Relaxed structures: Cc BiScO3(010) on Fd-3m Ge(110)

1 cell of BiScO3(010) on 4 of Ge(110), with [001] along [1-1-1]; the film is strained by −0.4% and −3.3% in the plane and +1.6% along its normal. The learned potential PET-MAD placed the film on the substrate, for up to three pairs of terminations. DFT then relaxed up to 6 Å on each side of the interface, with the rest of the substrate held and the rest of the film rigid, and the same atoms of each slab alone.

The interface (28 Bi, 88 Ge, 8 H, 84 O and 28 Sc atoms), relaxed in r2SCAN+rVV10:
236
Lattice="8.0016 5.658 0 -8.0016 5.658 0 0 0 57.6" pbc="T T F"
H 0.011 1.942 7.29
H -6 5.136 7.287
H -1.999 5.136 7.287
H 2.001 5.136 7.287
H 6.002 5.136 7.287
H -3.99 7.6 7.29
H 0.011 7.6 7.29
H 4.012 7.6 7.29
Ge -3.997 2.852 8.532
Ge 0.004 2.852 8.532
Ge 4.005 2.852 8.532
Ge -1.997 4.229 8.532
Ge 2.004 4.229 8.532
Ge 0.004 8.509 8.532
Ge -1.997 9.887 8.532
Ge 2.004 9.887 8.532
Ge 0.004 1.418 10.503
Ge -5.998 5.659 10.504
Ge -1.997 5.659 10.504
Ge 2.004 5.659 10.504
Ge 6.005 5.659 10.504
Ge -3.997 7.076 10.503
Ge 0.004 7.076 10.503
Ge 4.005 7.076 10.503
Ge -3.999 2.829 12.506
Ge 0.002 2.829 12.506
Ge -5.999 4.246 12.506
Ge -1.998 4.246 12.506
Ge 2.003 4.246 12.506
Ge 6.004 4.246 12.506
Ge -3.999 8.487 12.506
Ge 0.002 8.487 12.506
Ge 0 1.414 14.507
Ge -6.001 5.658 14.507
Ge -2 5.658 14.507
Ge 2 5.658 14.507
Ge 6.001 5.658 14.507
Ge -4.001 7.072 14.507
Ge 0 7.073 14.507
Ge 4.001 7.072 14.507
Ge -4.001 2.829 16.507
Ge 0 2.829 16.507
Ge 4.001 2.829 16.507
Ge -6.001 4.244 16.507
Ge -2 4.244 16.507
Ge 2 4.244 16.507
Ge 6.001 4.244 16.507
Ge 0 8.487 16.507
Ge 0 1.414 18.507
Ge -6.001 5.658 18.507
Ge -2 5.658 18.507
Ge 2 5.658 18.507
Ge 6.001 5.658 18.507
Ge -4.001 7.072 18.507
Ge 0 7.073 18.507
Ge 4.001 7.072 18.507
Ge -4.001 2.829 20.508
Ge 0 2.829 20.508
Ge 4.001 2.829 20.508
Ge -6.001 4.244 20.508
Ge -2 4.244 20.508
Ge 2 4.244 20.508
Ge 6.001 4.244 20.508
Ge 0 8.487 20.508
Ge 0 1.414 22.508
Ge -6.001 5.658 22.508
Ge -2 5.658 22.508
Ge 2 5.658 22.508
Ge 6.001 5.658 22.508
Ge -4.001 7.072 22.508
Ge 0 7.073 22.508
Ge 4.001 7.072 22.508
Ge 0.024 2.829 24.509
Ge 4.004 2.832 24.515
Ge -4.015 2.856 24.476
Ge -1.98 4.225 24.484
Ge 2.007 4.26 24.513
Ge -0.001 8.467 24.522
Ge -1.995 9.901 24.515
Ge 1.98 9.906 24.514
Ge 6.021 5.775 26.434
Ge -4.006 6.969 26.444
Ge 0.035 1.469 26.536
Ge -6.026 5.622 26.535
Ge -1.997 5.6 26.495
Ge 2.02 5.654 26.538
Ge 4.001 7.129 26.474
Ge -0.011 7.077 26.557
Ge 1.902 4.035 28.428
Ge 5.923 4.34 28.38
Ge -3.892 8.413 28.389
Ge 0.116 8.706 28.446
Ge -1.922 4.232 28.532
Ge 3.912 8.501 28.502
Ge -0.056 2.558 28.733
Ge -5.936 4.534 28.731
O 1.705 5.065 29.936
O 5.29 5.111 29.968
O -3.228 7.661 29.976
O 0.313 7.719 29.977
Bi -1.409 6.192 30.643
Bi 3.428 6.556 30.593
Sc -2.98 3.553 31.407
Sc 1.002 3.777 31.438
Sc 1.074 9.021 31.448
Sc -2.959 9.217 31.393
O -0.985 4.086 31.488
O 3.048 8.648 31.459
Bi -0.822 0.686 31.56
Bi -5.151 6.483 31.574
O 3.039 3.146 31.773
O -0.941 9.709 31.767
O -3.29 5.329 32.253
O 5.34 7.441 32.276
O 0.748 1.998 32.434
O -6.579 5.079 32.524
O -2.422 7.884 32.907
O 4.641 4.785 33.039
O 1.393 4.811 33.083
O 0.674 8.004 33.105
O 7.062 6.001 33.811
O -4.955 6.85 33.815
Bi 3.034 3.637 33.943
Bi -1.002 9.174 33.906
Sc 1.045 0.739 34.195
Sc -2.958 6.383 34.154
Sc 5.051 6.405 34.179
Sc 1.032 6.402 34.256
Bi -0.921 3.502 34.591
Bi -5.047 3.642 34.567
O -0.964 5.865 34.632
O 3.053 6.932 34.621
O -3.426 4.832 35.425
O -2.447 2.236 35.511
O 0.742 2.323 35.462
O -6.654 4.851 35.505
O 1.567 5.059 35.816
O 4.704 5.136 35.885
O -2.629 7.671 35.861
O 0.549 7.705 35.858
O -0.961 4.091 36.743
O 3.041 8.718 36.741
Bi 3.052 6.314 36.783
Bi -0.999 6.495 36.798
Sc -2.968 3.572 37.127
Sc 1.042 3.568 37.139
Sc 5.037 3.57 37.164
Sc 1.041 9.227 37.153
Bi -1.007 0.838 37.492
Bi -4.955 6.314 37.511
O 3.043 3.06 37.551
O -0.959 9.746 37.55
O -2.633 2.017 38.433
O 0.549 2.039 38.425
O -3.297 5.142 38.404
O -6.43 5.051 38.486
O 1.372 4.842 38.804
O 4.55 4.876 38.801
O -2.434 7.888 38.759
O 0.704 7.965 38.828
Bi 3.002 3.666 39.74
O 7.042 5.889 39.683
O -4.962 6.92 39.686
Bi -0.949 9.143 39.725
Sc 1.032 0.743 40.07
Sc -2.959 6.397 40.082
Sc 1.036 6.399 40.107
Sc 5.042 6.398 40.096
Bi -5.008 3.667 40.435
Bi -0.954 3.485 40.453
O -0.958 5.889 40.494
O 3.042 6.917 40.493
O 0.704 2.313 41.347
O -2.429 2.222 41.428
O -6.634 4.846 41.376
O -3.451 4.868 41.367
O 1.567 5.059 41.701
O -2.629 7.671 41.746
O 0.549 7.705 41.744
O 4.704 5.136 41.77
O -0.961 4.091 42.629
O 3.041 8.718 42.626
Bi 3.052 6.314 42.668
Bi -0.999 6.495 42.683
Sc -2.968 3.572 43.012
Sc 1.042 3.568 43.024
Sc 5.037 3.57 43.05
Sc 1.041 9.227 43.038
Bi -1.007 0.838 43.378
O 3.043 3.06 43.437
Bi -4.955 6.314 43.396
O -0.959 9.746 43.436
O -2.633 2.017 44.319
O 0.549 2.039 44.31
O -3.297 5.142 44.289
O -6.43 5.051 44.371
O -2.434 7.888 44.644
O 1.372 4.842 44.689
O 4.55 4.876 44.686
O 0.704 7.965 44.713
O 7.057 5.842 45.515
O -4.95 6.846 45.561
Bi -0.953 9.133 45.563
Bi 2.972 3.655 45.664
Sc 1.026 0.764 45.926
Sc -2.953 6.385 45.938
Sc 1.067 6.379 46.041
Sc 5.106 6.369 45.993
Bi -4.991 3.702 46.308
O 3.131 7.051 46.385
Bi -0.967 3.589 46.454
O -0.912 6.198 46.465
O -3.11 4.582 47.004
O 0.903 2.417 47.093
O -6.733 4.888 47.297
O -2.059 2.01 47.471
O 1.767 5.014 47.477
O 4.717 5.172 47.641
O -2.937 7.602 47.607
O 0.904 7.441 48.061
O 3.11 8.865 48.444
O -0.823 4.209 48.546
Bi 2.977 6.544 48.531
Sc 4.896 3.555 48.74
Bi -1.18 6.671 48.657
Sc 1.2 3.444 48.797
Sc 0.861 9.354 48.9
Sc -2.927 3.745 49.033
Bi -1.223 0.959 49.337
O -1.132 8.961 49.255
Bi -5.25 6.273 49.368
O 3.095 3.287 49.496
O 0.483 1.972 49.901
O -3.329 5.508 49.856
O -2.663 2.133 50.165
O -6.418 4.842 50.281

The strained slab of Cc BiScO3(010) alone (28 Bi, 84 O and 28 Sc atoms), relaxed in r2SCAN+rVV10:
140
Lattice="8.0016 5.658 0 -8.0016 5.658 0 0 0 34.56" pbc="T T F"
Bi 2.875 6.723 6.89
O 0.37 8.019 7.343
O -2.759 8.025 7.352
O 1.527 5.368 7.619
O 4.556 5.749 7.681
Bi -1.217 6.912 8.102
O 3.131 8.572 8.116
O -1.075 3.471 8.289
Sc 4.929 3.971 8.508
Sc 0.929 3.891 8.724
Sc -3.016 3.559 8.814
Sc 1.184 9.096 8.766
Bi -1.07 1.053 8.95
Bi -5.017 6.639 9.005
O -0.891 9.942 9.008
O 3.041 3.294 9.103
O 0.89 1.884 9.518
O -3.299 5.213 9.817
O -6.246 5.052 9.947
O -2.156 7.749 10.047
O -2.718 2.122 10.091
O 0.731 8.008 10.342
O 1.133 4.715 10.515
O 4.857 4.673 10.532
O 7.125 6.176 11.111
O -4.866 7.066 11.128
Bi -1.055 9.299 11.071
Bi 2.984 3.733 11.307
Sc -6.902 6.406 11.498
Sc -2.874 6.399 11.506
Sc 1.013 6.447 11.607
Sc 5.053 6.432 11.628
Bi -5.009 3.673 11.92
Bi -0.938 3.5 11.979
O -0.95 5.878 12.026
O 3.051 6.882 11.975
O 0.804 2.357 12.765
O -6.591 4.914 12.85
O -3.415 4.864 12.783
O -2.399 2.2 12.992
O 1.575 5.077 13.188
O -2.621 7.689 13.233
O 0.557 7.723 13.23
O 4.712 5.155 13.257
O -0.953 4.109 14.115
O 3.049 8.736 14.113
Bi 3.06 6.332 14.155
Bi -0.991 6.513 14.17
Sc -2.96 3.59 14.499
Sc 1.05 3.586 14.511
Sc 5.045 3.588 14.536
Sc 1.049 9.245 14.525
Bi -0.999 0.856 14.864
O 3.051 3.078 14.923
Bi -4.947 6.332 14.882
O -0.951 9.764 14.922
O -2.625 2.035 15.805
O 0.557 2.057 15.797
O -3.289 5.16 15.776
O -6.422 5.069 15.857
O -2.426 7.906 16.131
O 1.38 4.86 16.175
O 4.558 4.894 16.173
O 0.712 7.984 16.2
Bi 3.01 3.684 17.112
O 7.05 5.907 17.055
O -4.954 6.938 17.058
Bi -0.941 9.161 17.097
Sc 1.04 0.761 17.441
Sc -2.951 6.415 17.453
Sc 1.044 6.417 17.479
Sc 5.05 6.416 17.467
Bi -0.946 3.503 17.825
Bi -5 3.685 17.807
O -0.95 5.907 17.866
O 3.05 6.935 17.865
O 0.712 2.331 18.718
O -6.626 4.864 18.748
O -3.444 4.886 18.739
O -2.421 2.24 18.8
O 1.575 5.077 19.073
O 4.712 5.155 19.142
O -2.621 7.689 19.118
O 0.557 7.723 19.116
O -0.953 4.109 20
Bi 3.06 6.332 20.04
O 3.049 8.736 19.998
Bi -0.991 6.513 20.055
Sc -2.96 3.59 20.384
Sc 1.05 3.586 20.396
Sc 5.045 3.588 20.421
Sc 1.049 9.245 20.41
Bi -0.999 0.856 20.75
O 3.051 3.078 20.809
Bi -4.947 6.332 20.768
O -0.951 9.764 20.807
O -2.625 2.035 21.69
O 0.557 2.057 21.682
O -6.422 5.069 21.743
O -3.289 5.16 21.661
O -2.426 7.906 22.016
O 1.38 4.86 22.061
O 4.558 4.894 22.058
O 0.712 7.984 22.085
O 7.065 5.86 22.887
O -4.942 6.864 22.933
Bi -0.945 9.151 22.935
Bi 2.98 3.674 23.036
Sc 1.034 0.782 23.298
Sc -2.945 6.403 23.31
Sc 1.075 6.397 23.413
Sc 5.114 6.387 23.364
Bi -4.984 3.72 23.679
Bi -0.959 3.607 23.826
O -0.904 6.216 23.837
O 3.139 7.069 23.757
O -3.102 4.6 24.376
O 0.911 2.435 24.465
O -6.725 4.906 24.669
O -2.051 2.028 24.843
O 1.774 5.032 24.849
O 4.725 5.19 25.013
O -2.929 7.62 24.979
O 0.912 7.459 25.433
O 3.118 8.883 25.816
O -0.815 4.227 25.918
Bi 2.985 6.562 25.902
Bi -1.172 6.689 26.029
Sc 4.904 3.573 26.112
Sc 1.208 3.462 26.168
Sc 0.869 9.372 26.272
Sc -2.919 3.763 26.405
O -1.124 8.979 26.627
Bi -1.215 0.977 26.709
Bi -5.242 6.291 26.74
O 3.103 3.305 26.868
O -3.321 5.527 27.228
O 0.491 1.991 27.273
O -2.655 2.151 27.537
O -6.41 4.86 27.653
